Relaxed structures: P63/mmc Ta3AlC2(0001) on I41/amd Sn(110)

6 cells of Ta3AlC2(0001) on 4 of Sn(110), with [11-20] along [001]; the film is strained by +3.4% and +3.1% in the plane and −3.0% along its normal. The learned potential PET-MAD placed the film on the substrate, for up to three pairs of terminations. DFT then relaxed up to 6 Å on each side of the interface, with the rest of the substrate held and the rest of the film rigid, and the same atoms of each slab alone.

The interface (12 Al, 24 C, 24 Sn and 36 Ta atoms), relaxed in r2SCAN+rVV10:
96
Lattice="3.1853 0 0 0 16.508 0 0 0 43.2" pbc="T T F"
Sn 1.597 0.005 7.109
Sn 0.005 4.132 7.109
Sn 1.597 8.259 7.109
Sn 0.005 12.386 7.109
Sn 0.807 2.068 9.096
Sn 2.4 6.195 9.096
Sn 0.807 10.322 9.096
Sn 2.4 14.449 9.096
Sn 0.01 0.005 11.23
Sn 1.603 4.132 11.23
Sn 0.01 8.259 11.23
Sn 1.603 12.386 11.23
Sn 2.478 2.096 13.244
Sn 1.253 6.348 13.206
Sn 1.238 14.579 13.238
Sn 2.677 10.376 13.273
Sn 1.415 8.45 15.306
Sn 1.71 0.117 15.377
Sn 2.153 4.321 15.443
Sn 0.266 12.539 15.411
Sn 1.91 2.239 17.507
Sn 2.053 6.419 17.511
Sn 0.532 10.472 17.476
Sn 0.275 14.601 17.495
Ta 0.376 1.606 19.841
Ta 1.983 4.309 19.826
Ta 0.415 7.088 19.834
Ta 2.035 9.871 19.826
Ta 0.418 12.564 19.816
Ta 1.976 15.342 19.821
C 1.979 2.519 21.039
C 0.399 5.261 20.977
C 2.009 8.026 21.006
C 0.425 10.772 21.033
C 1.997 13.519 20.979
C 0.383 16.271 21.006
Ta 1.983 0.678 22.297
Ta 0.395 3.442 22.309
Ta 1.998 6.183 22.299
Ta 0.416 8.937 22.294
Ta 2.003 11.695 22.303
Ta 0.397 14.437 22.296
C 0.396 1.601 23.599
C 1.991 4.355 23.605
C 0.404 7.102 23.599
C 2.002 9.855 23.598
C 0.408 12.609 23.601
C 1.994 15.353 23.598
Ta 1.996 2.526 24.814
Ta 0.403 5.277 24.814
Ta 1.996 8.029 24.814
Ta 0.403 10.78 24.814
Ta 1.996 13.531 24.814
Ta 0.403 16.283 24.814
Al 1.996 0.69 26.988
Al 0.403 3.441 26.988
Al 1.996 6.192 26.988
Al 0.403 8.944 26.988
Al 1.996 11.695 26.988
Al 0.403 14.446 26.988
Ta 1.998 2.525 29.168
Ta 0.405 5.276 29.168
Ta 1.998 8.027 29.168
Ta 0.405 10.779 29.168
Ta 1.998 13.53 29.168
Ta 0.405 16.281 29.168
C 0.405 1.607 30.352
C 1.998 4.359 30.352
C 0.405 7.11 30.352
C 1.998 9.862 30.352
C 0.405 12.613 30.352
C 1.998 15.364 30.352
Ta 1.998 0.692 31.634
Ta 0.406 3.443 31.634
Ta 1.998 6.194 31.634
Ta 0.406 8.946 31.634
Ta 1.998 11.697 31.634
Ta 0.406 14.448 31.634
C 1.997 2.526 32.921
C 0.405 5.278 32.921
C 1.997 8.029 32.921
C 0.405 10.78 32.921
C 1.997 13.531 32.921
C 0.405 16.283 32.921
Ta 0.404 1.611 34.103
Ta 1.997 4.362 34.103
Ta 0.404 7.113 34.103
Ta 1.997 9.864 34.103
Ta 0.404 12.616 34.103
Ta 1.997 15.367 34.103
Al 2 0.696 36.247
Al 0.408 3.448 36.247
Al 2 6.199 36.247
Al 0.408 8.951 36.247
Al 2 11.702 36.247
Al 0.408 14.453 36.247

The strained slab of P63/mmc Ta3AlC2(0001) alone (12 Al, 24 C and 36 Ta atoms), relaxed in r2SCAN+rVV10:
72
Lattice="3.1853 0 0 0 16.508 0 0 0 30.24" pbc="T T F"
Ta 0.411 1.821 6.96
Ta 2.003 4.572 6.96
Ta 0.411 7.324 6.96
Ta 2.003 10.075 6.96
Ta 0.411 12.826 6.96
Ta 2.003 15.578 6.96
C 2.003 2.746 8.066
C 0.411 5.497 8.066
C 2.003 8.249 8.066
C 0.411 11 8.066
C 2.003 13.751 8.066
C 0.411 16.503 8.066
Ta 2.003 0.91 9.388
Ta 0.41 3.661 9.388
Ta 2.003 6.413 9.388
Ta 0.41 9.164 9.388
Ta 2.003 11.916 9.388
Ta 0.411 14.667 9.388
C 0.41 1.829 10.689
C 2.003 4.58 10.688
C 0.411 7.331 10.689
C 2.003 10.083 10.688
C 0.41 12.834 10.689
C 2.003 15.585 10.689
Ta 0.41 0.006 11.863
Ta 2.003 2.757 11.863
Ta 0.41 5.508 11.863
Ta 2.003 8.26 11.863
Ta 0.41 11.011 11.863
Ta 2.003 13.762 11.863
Al 2.003 0.921 14.038
Al 0.41 3.672 14.038
Al 2.003 6.423 14.038
Al 0.41 9.175 14.038
Al 2.003 11.926 14.038
Al 0.41 14.677 14.038
Ta 0.413 0.004 16.217
Ta 2.005 2.756 16.217
Ta 0.413 5.507 16.217
Ta 2.005 8.258 16.217
Ta 0.413 11.01 16.217
Ta 2.005 13.761 16.217
C 0.412 1.839 17.401
C 2.005 4.59 17.401
C 0.412 7.341 17.401
C 2.005 10.092 17.401
C 0.412 12.844 17.401
C 2.005 15.595 17.401
Ta 2.006 0.923 18.683
Ta 0.413 3.674 18.683
Ta 2.006 6.426 18.683
Ta 0.413 9.177 18.683
Ta 2.006 11.928 18.683
Ta 0.413 14.68 18.683
C 0.412 0.006 19.97
C 2.005 2.757 19.97
C 0.412 5.508 19.97
C 2.005 8.26 19.97
C 0.412 11.011 19.97
C 2.005 13.762 19.97
Ta 0.412 1.842 21.152
Ta 2.005 4.593 21.152
Ta 0.412 7.344 21.152
Ta 2.005 10.095 21.152
Ta 0.412 12.847 21.152
Ta 2.005 15.598 21.152
Al 2.008 0.927 23.296
Al 0.415 3.679 23.296
Al 2.008 6.43 23.296
Al 0.415 9.181 23.296
Al 2.008 11.933 23.296
Al 0.415 14.684 23.296

The interface (12 Al, 24 C, 24 Sn and 36 Ta atoms), relaxed in r2SCAN+rVV10:
96
Lattice="3.1853 0 0 0 16.508 0 0 0 43.2" pbc="T T F"
Sn 1.597 0.005 7.175
Sn 0.005 4.132 7.175
Sn 1.597 8.259 7.175
Sn 0.005 12.386 7.175
Sn 0.807 2.068 9.161
Sn 2.4 6.195 9.161
Sn 0.807 10.322 9.161
Sn 2.4 14.449 9.161
Sn 0.01 0.005 11.295
Sn 1.603 4.132 11.295
Sn 0.01 8.259 11.295
Sn 1.603 12.386 11.295
Sn 0.981 6.266 13.306
Sn 2.576 10.365 13.345
Sn 0.847 14.466 13.315
Sn 2.369 2.068 13.36
Sn 0.112 4.187 15.289
Sn 1.844 8.302 15.421
Sn 3.177 12.455 15.384
Sn 1.45 0.024 15.459
Sn 0.337 2.116 17.34
Sn 1.213 10.495 17.335
Sn 2.94 6.241 17.584
Sn 1.907 14.409 17.577
Al 1.637 1.764 19.725
Al 3.162 4.341 19.669
Al 1.471 7.387 19.698
Al 3.091 9.991 19.709
Al 1.537 12.554 19.654
Al 0.04 15.642 19.705
Ta 3.157 0.851 21.88
Ta 1.563 3.595 21.859
Ta 3.144 6.34 21.856
Ta 1.553 9.099 21.872
Ta 3.142 11.841 21.852
Ta 1.558 14.592 21.858
C 3.153 2.674 23.084
C 1.551 5.427 23.063
C 3.147 8.168 23.072
C 1.553 10.924 23.078
C 3.154 13.678 23.058
C 1.562 16.418 23.069
Ta 1.558 1.751 24.37
Ta 3.15 4.508 24.356
Ta 1.557 7.255 24.363
Ta 3.151 10.008 24.365
Ta 1.559 12.756 24.35
Ta 3.152 15.511 24.362
C 3.151 0.835 25.663
C 1.558 3.586 25.663
C 3.151 6.337 25.663
C 1.558 9.089 25.663
C 3.151 11.84 25.663
C 1.558 14.591 25.663
Ta 3.151 2.67 26.849
Ta 1.559 5.422 26.849
Ta 3.151 8.173 26.849
Ta 1.559 10.924 26.849
Ta 3.151 13.676 26.849
Ta 1.559 16.427 26.849
Al 1.56 1.756 29.021
Al 3.152 4.507 29.021
Al 1.56 7.259 29.021
Al 3.152 10.01 29.021
Al 1.56 12.761 29.021
Al 3.152 15.513 29.021
Ta 3.15 2.67 31.2
Ta 1.557 5.421 31.2
Ta 3.15 8.172 31.2
Ta 1.557 10.924 31.2
Ta 3.15 13.675 31.2
Ta 1.557 16.426 31.2
C 3.154 0.835 32.367
C 1.561 3.586 32.367
C 3.154 6.338 32.367
C 1.561 9.089 32.367
C 3.154 11.84 32.367
C 1.561 14.592 32.367
Ta 1.563 1.753 33.657
Ta 3.156 4.504 33.657
Ta 1.563 7.255 33.657
Ta 3.156 10.007 33.657
Ta 1.563 12.758 33.657
Ta 3.156 15.51 33.657
C 3.151 2.669 34.942
C 1.558 5.42 34.942
C 3.151 8.171 34.942
C 1.558 10.923 34.942
C 3.151 13.674 34.942
C 1.558 16.425 34.942
Ta 3.146 0.835 36.12
Ta 1.554 3.586 36.12
Ta 3.146 6.337 36.12
Ta 1.554 9.089 36.12
Ta 3.146 11.84 36.12
Ta 1.554 14.591 36.12

The strained slab of P63/mmc Ta3AlC2(0001) alone (12 Al, 24 C and 36 Ta atoms), relaxed in r2SCAN+rVV10:
72
Lattice="3.1853 0 0 0 16.508 0 0 0 30.24" pbc="T T F"
Al 1.584 1.827 6.851
Al 3.177 4.578 6.851
Al 1.584 7.329 6.851
Al 3.177 10.081 6.851
Al 1.584 12.832 6.851
Al 3.177 15.583 6.851
Ta 3.177 0.914 9.023
Ta 1.584 3.666 9.023
Ta 3.177 6.417 9.023
Ta 1.584 9.168 9.023
Ta 3.177 11.92 9.023
Ta 1.584 14.671 9.023
C 3.177 2.748 10.245
C 1.584 5.5 10.245
C 3.177 8.251 10.245
C 1.584 11.002 10.245
C 3.177 13.754 10.245
C 1.584 16.505 10.245
Ta 1.584 1.831 11.544
Ta 3.177 4.582 11.544
Ta 1.584 7.333 11.544
Ta 3.177 10.085 11.544
Ta 1.584 12.836 11.544
Ta 3.177 15.587 11.544
C 3.177 0.913 12.835
C 1.584 3.664 12.835
C 3.177 6.415 12.835
C 1.584 9.167 12.835
C 3.177 11.918 12.835
C 1.584 14.669 12.835
Ta 3.177 2.748 14.021
Ta 1.585 5.499 14.021
Ta 3.177 8.251 14.021
Ta 1.585 11.002 14.021
Ta 3.177 13.753 14.021
Ta 1.585 16.505 14.021
Al 1.586 1.834 16.193
Al 3.178 4.585 16.193
Al 1.586 7.337 16.193
Al 3.178 10.088 16.193
Al 1.586 12.839 16.193
Al 3.178 15.591 16.193
Ta 3.176 2.748 18.372
Ta 1.583 5.499 18.372
Ta 3.176 8.25 18.372
Ta 1.583 11.002 18.372
Ta 3.176 13.753 18.372
Ta 1.583 16.504 18.372
C 3.18 0.913 19.539
C 1.587 3.664 19.539
C 3.18 6.415 19.539
C 1.587 9.167 19.539
C 3.18 11.918 19.539
C 1.587 14.669 19.539
Ta 1.589 1.831 20.829
Ta 3.182 4.582 20.829
Ta 1.589 7.333 20.829
Ta 3.182 10.085 20.829
Ta 1.589 12.836 20.829
Ta 3.182 15.587 20.829
C 3.177 2.746 22.114
C 1.584 5.498 22.114
C 3.177 8.249 22.114
C 1.584 11 22.114
C 3.177 13.752 22.114
C 1.584 16.503 22.114
Ta 3.172 0.912 23.291
Ta 1.58 3.664 23.291
Ta 3.172 6.415 23.291
Ta 1.58 9.166 23.291
Ta 3.172 11.918 23.291
Ta 1.58 14.669 23.291
